Relaxed structures: P42/mnm GeO2(100) on Pnma ScAlO3(001)

3 cells of GeO2(100) on 1 of ScAlO3(001), with [01-1] along [100]; the film is strained by +3.2% and −4.2% in the plane and +0.7% along its normal. The learned potential PET-MAD placed the film on the substrate, for up to three pairs of terminations. DFT then relaxed up to 6 Å on each side of the interface, with the rest of the substrate held and the rest of the film rigid, and the same atoms of each slab alone.

The interface (16 Al, 24 Ge, 96 O and 16 Sc atoms), relaxed in r2SCAN+rVV10:
152
Lattice="5.2235 0 0 0 7.1831 0 0 0 50.4" pbc="T T F"
O 0.851 3.776 6.736
O 0.848 7 6.736
O 2.441 1.795 7.038
Sc 5.11 5.388 7.413
Sc 0.343 1.795 7.467
Al 2.489 0.04 7.588
Al 2.489 3.551 7.588
O 2.974 5.387 7.606
O 4.157 0.437 8.479
O 4.158 3.155 8.478
O 1.626 0.362 9.169
O 1.629 3.233 9.171
O 0.247 5.387 9.41
Sc 2.985 1.796 9.874
Al 5.206 0.008 9.998
Al 5.206 3.584 9.998
Sc 2.223 5.386 10.18
O 4.99 1.796 10.603
O 3.639 4.054 10.967
O 3.639 6.722 10.966
O 1.016 4.051 11.543
O 1.015 6.725 11.542
O 2.387 1.796 11.893
Sc 4.859 5.387 12.374
Al 2.612 0 12.478
Al 2.612 3.592 12.478
Sc 0.365 1.796 12.582
O 2.837 5.387 13.063
O 4.206 0.435 13.419
O 4.206 3.157 13.419
O 1.594 0.435 14
O 1.594 3.157 14
O 0.225 5.387 14.356
Sc 2.977 1.796 14.837
Al 0 0 14.941
Al 0 3.592 14.941
Sc 2.247 5.387 15.045
O 4.999 1.796 15.526
O 3.63 4.026 15.882
O 3.63 6.748 15.882
O 1.018 4.026 16.463
O 1.018 6.748 16.463
O 2.387 1.796 16.819
Sc 4.859 5.387 17.3
Al 2.612 0 17.404
Al 2.612 3.592 17.404
Sc 0.365 1.796 17.508
O 2.837 5.387 17.989
O 4.206 0.435 18.345
O 4.206 3.157 18.345
O 1.594 0.435 18.925
O 1.594 3.157 18.925
O 0.225 5.387 19.281
Sc 2.977 1.796 19.763
Al 0 0 19.867
Al 0 3.592 19.867
Sc 2.247 5.387 19.97
O 4.999 1.796 20.452
O 3.624 4.027 20.79
O 3.628 6.757 20.83
O 1.02 4.046 21.368
O 0.999 6.762 21.396
O 2.383 1.797 21.731
Sc 4.853 5.385 22.199
Al 2.593 3.587 22.292
Sc 0.362 1.707 22.445
Al 2.604 7.172 22.363
O 2.839 5.371 22.894
O 4.205 3.1 23.233
O 4.164 0.418 23.418
O 1.56 0.5 23.799
O 1.584 3.181 23.853
O 0.211 5.355 24.129
Sc 2.996 1.847 24.642
Al 5.172 3.597 24.709
Sc 2.231 5.205 24.875
Al 0.062 7.108 24.916
O 5.04 1.722 25.529
O 3.571 3.915 25.633
O 3.888 6.411 26.119
O 1.309 6.491 26.051
O 0.731 3.985 26.327
O 2.331 1.639 26.476
Ge 0.746 2.307 27.19
Ge 4.287 4.727 27.173
Ge 2.454 7.134 27.261
O 4.417 3.032 28.012
O 2.714 5.404 28.01
O 0.879 0.688 28.11
O 0.078 5.45 28.534
O 3.528 0.628 28.596
O 1.792 3.041 28.595
Ge 3.362 2.334 29.406
Ge 1.641 4.711 29.403
Ge 5.1 7.122 29.438
O 3.209 4.013 30.248
O 1.463 6.397 30.236
O 4.912 1.621 30.273
O 2.317 1.613 30.784
O 0.587 4.017 30.784
O 4.069 6.398 30.789
Ge 0.756 2.327 31.625
Ge 4.239 4.721 31.625
Ge 2.498 7.116 31.625
O 0.939 0.657 32.478
O 4.421 3.052 32.478
O 2.68 5.446 32.478
O 3.551 0.658 32.988
O 1.81 3.052 32.988
O 0.068 5.447 32.988
Ge 3.368 2.326 33.84
Ge 1.627 4.72 33.84
Ge 5.109 7.115 33.84
O 4.927 1.604 34.691
O 3.186 3.998 34.691
O 1.445 6.393 34.691
O 2.316 1.605 35.204
O 0.575 3.999 35.204
O 4.057 6.393 35.204
Ge 0.756 2.327 36.054
Ge 4.239 4.721 36.054
Ge 2.498 7.116 36.054
O 0.939 0.657 36.907
O 4.421 3.052 36.907
O 2.68 5.446 36.907
O 3.551 0.658 37.417
O 1.81 3.052 37.417
O 0.068 5.447 37.417
Ge 3.368 2.326 38.269
Ge 1.627 4.72 38.269
Ge 5.109 7.115 38.269
O 4.941 1.616 39.1
O 3.2 4.01 39.1
O 1.459 6.405 39.1
O 2.326 1.619 39.655
O 0.585 4.013 39.655
O 4.067 6.408 39.655
Ge 0.755 2.324 40.482
Ge 4.237 4.718 40.482
Ge 2.496 7.113 40.482
O 0.883 0.597 41.276
O 4.365 2.991 41.276
O 2.624 5.386 41.276
O 3.423 0.566 41.942
O 1.682 2.96 41.942
O 5.164 5.355 41.942
Ge 3.484 2.32 42.715
Ge 1.742 4.715 42.715
Ge 0.001 7.109 42.715
O 4.785 1.419 43.668
O 3.044 3.813 43.668
O 1.303 6.208 43.668

The strained slab of P42/mnm GeO2(100) alone (24 Ge and 48 O atoms), relaxed in r2SCAN+rVV10:
72
Lattice="5.2235 0 0 0 7.1831 0 0 0 30.72" pbc="T T F"
O 2.175 1.419 6.639
O 0.434 3.814 6.64
O 3.916 6.208 6.639
Ge 0.874 2.322 7.592
Ge 4.356 4.716 7.593
Ge 2.614 7.11 7.593
O 0.812 0.567 8.366
O 4.294 2.96 8.366
O 2.553 5.356 8.366
O 3.495 0.597 9.031
O 1.755 2.991 9.031
O 0.013 5.387 9.031
Ge 3.368 2.325 9.827
Ge 1.627 4.72 9.826
Ge 5.109 7.115 9.827
O 4.939 1.62 10.653
O 3.198 4.014 10.653
O 1.457 6.409 10.653
O 2.331 1.617 11.208
O 0.59 4.013 11.208
O 4.072 6.407 11.208
Ge 0.757 2.328 12.039
Ge 4.239 4.723 12.039
Ge 2.498 7.117 12.039
O 0.94 0.659 12.891
O 4.422 3.053 12.891
O 2.681 5.447 12.891
O 3.551 0.659 13.402
O 1.81 3.054 13.402
O 0.069 5.448 13.402
Ge 3.369 2.327 14.254
Ge 1.627 4.722 14.254
Ge 5.11 7.116 14.254
O 4.928 1.605 15.104
O 3.187 4 15.104
O 1.446 6.394 15.104
O 2.317 1.606 15.618
O 0.575 4 15.618
O 4.058 6.394 15.618
Ge 0.757 2.328 16.468
Ge 4.239 4.723 16.468
Ge 2.498 7.117 16.468
O 0.94 0.659 17.32
O 4.422 3.053 17.32
O 2.681 5.447 17.32
O 3.551 0.659 17.831
O 1.81 3.054 17.831
O 0.069 5.448 17.831
Ge 3.369 2.327 18.682
Ge 1.627 4.722 18.682
Ge 5.11 7.116 18.682
O 4.942 1.617 19.513
O 3.201 4.011 19.513
O 1.46 6.406 19.513
O 2.327 1.62 20.069
O 0.586 4.014 20.069
O 4.068 6.409 20.069
Ge 0.756 2.325 20.895
Ge 4.238 4.72 20.895
Ge 2.497 7.114 20.895
O 0.884 0.598 21.69
O 4.366 2.992 21.69
O 2.625 5.387 21.69
O 3.424 0.567 22.355
O 1.682 2.962 22.355
O 5.165 5.356 22.355
Ge 3.484 2.321 23.128
Ge 1.743 4.716 23.128
Ge 0.002 7.11 23.128
O 4.786 1.42 24.081
O 3.045 3.815 24.081
O 1.303 6.209 24.081
